Relaxed crystal structures

Ba4Te3Br (I4/mmm), relaxed in r2SCAN+rVV10:
{"group": "I4/mmm", "cell": {"a": 6.907, "c": 13.807}, "sites": [["Ba", "4c", 0, 0.5, 0], ["Ba", "4e", 0, 0, 0.2486], ["Te", "2a", 0, 0, 0], ["Te", "4d", 0, 0.5, 0.25], ["Br", "2b", 0, 0, 0.5]]}

RbBa3Te3Br (P4/mmm), relaxed in r2SCAN+rVV10:
{"group": "P4/mmm", "cell": {"a": 4.936, "c": 13.993}, "sites": [["Rb", "1a", 0, 0, 0], ["Br", "1c", 0.5, 0.5, 0], ["Te", "2g", 0, 0, 0.2516], ["Ba", "2h", 0.5, 0.5, 0.2487], ["Ba", "1b", 0, 0, 0.5], ["Te", "1d", 0.5, 0.5, 0.5]]}

Ba4SbTe2Br (I4/mmm), relaxed in r2SCAN+rVV10:
{"group": "I4/mmm", "cell": {"a": 6.956, "c": 14.011}, "sites": [["Ba", "4c", 0, 0.5, 0], ["Ba", "4e", 0, 0, 0.2418], ["Sb", "2a", 0, 0, 0], ["Te", "4d", 0, 0.5, 0.25], ["Br", "2b", 0, 0, 0.5]]}

Ba3AlTe4Br (I4/mcm), relaxed in r2SCAN+rVV10:
{"group": "I4/mcm", "cell": {"a": 8.982, "c": 15.832}, "sites": [["Ba", "4a", 0, 0, 0.25], ["Ba", "8h", 0.6528, 0.1528, 0], ["Al", "4b", 0, 0.5, 0.25], ["Br", "4c", 0, 0, 0], ["Te", "16l", 0.1579, 0.6579, 0.1467]]}

Sr4SbTe2Br (I4/mmm), relaxed in r2SCAN+rVV10:
{"group": "I4/mmm", "cell": {"a": 6.599, "c": 13.363}, "sites": [["Sr", "4c", 0, 0.5, 0], ["Sr", "4e", 0, 0, 0.2402], ["Sb", "2a", 0, 0, 0], ["Te", "4d", 0, 0.5, 0.25], ["Br", "2b", 0, 0, 0.5]]}

Li5Te2Br (Imm2), relaxed in r2SCAN:
{"group": "Imm2", "cell": {"a": 4.537, "b": 13.376, "c": 6.45}, "sites": [["Br", "2a", 0, 0, 0.02], ["Te", "4d", 0, 0.3314, -0.0182], ["Li", "2b", 0, 0.5, 0.7429], ["Li", "4d", 0, 0.1732, 0.2453], ["Li", "4d", 0, 0.1556, 0.7358]]}

Sr4AsTe2Br (I4/mmm), relaxed in r2SCAN+rVV10:
{"group": "I4/mmm", "cell": {"a": 6.48, "c": 13.293}, "sites": [["Sr", "4c", 0, 0.5, 0], ["Sr", "4e", 0, 0, 0.2267], ["As", "2a", 0, 0, 0], ["Te", "4d", 0, 0.5, 0.25], ["Br", "2b", 0, 0, 0.5]]}

Ba4AsTe2Br (I4/mmm), relaxed in r2SCAN+rVV10:
{"group": "I4/mmm", "cell": {"a": 6.847, "c": 13.926}, "sites": [["Ba", "4c", 0, 0.5, 0], ["Ba", "4e", 0, 0, 0.2294], ["As", "2a", 0, 0, 0], ["Te", "4d", 0, 0.5, 0.25], ["Br", "2b", 0, 0, 0.5]]}

Ba4AsTe2Br (I4/mmm), relaxed in r2SCANh:
{"group": "I4/mmm", "cell": {"a": 6.887, "c": 14.063}, "sites": [["Ba", "4c", 0, 0.5, 0], ["Ba", "4e", 0, 0, 0.2269], ["As", "2a", 0, 0, 0], ["Te", "4d", 0, 0.5, 0.25], ["Br", "2b", 0, 0, 0.5]]}

Li4Sr2SbTe2Br (P3m1), relaxed in r2SCAN+rVV10:
{"group": "P3m1", "cell": {"a": 4.723, "c": 14.752}, "sites": [["Sr", "1a", 0, 0, 0], ["Sb", "1b", "1/3", "2/3", 0.1018], ["Li", "1c", "2/3", "1/3", 0.1607], ["Li", "1b", "1/3", "2/3", 0.2868], ["Te", "1c", "2/3", "1/3", 0.3602], ["Sr", "1a", 0, 0, 0.4813], ["Te", "1b", "1/3", "2/3", 0.6234], ["Li", "1c", "2/3", "1/3", 0.6672], ["Li", "1b", "1/3", "2/3", 0.8077], ["Br", "1c", "2/3", "1/3", 0.8465]]}

Sr8SiTe5Br2 (I4/mmm), relaxed in r2SCAN+rVV10:
{"group": "I4/mmm", "cell": {"a": 9.279, "c": 13.221}, "sites": [["Si", "2a", 0, 0, 0], ["Te", "2b", 0, 0, 0.5], ["Br", "4c", 0, 0.5, 0], ["Te", "8f", 0.25, 0.25, 0.25], ["Sr", "8h", 0.236, 0.236, 0], ["Sr", "4e", 0, 0, 0.2376], ["Sr", "4d", 0, 0.5, 0.25]]}

Ba4AsTe2Br (Cmmm), relaxed in r2SCAN+rVV10:
{"group": "Cmmm", "cell": {"a": 13.821, "b": 9.783, "c": 4.86}, "sites": [["As", "2a", 0, 0, 0], ["Br", "2b", 0.5, 0, 0], ["Te", "4f", 0.25, 0.25, 0.5], ["Ba", "4g", 0.2361, 0, 0], ["Ba", "4j", 0, 0.2267, 0.5]]}

Ba4AsTe2Br (R-3m), relaxed in r2SCAN+rVV10:
{"group": "R-3m", "cell": {"a": 4.935, "c": 46.837}, "sites": [["As", "3a", 0, 0, 0], ["Br", "3b", 0, 0, 0.5], ["Te", "6c", 0, 0, 0.2466], ["Ba", "6c", 0, 0, 0.1225], ["Ba", "6c", 0, 0, 0.3685]]}
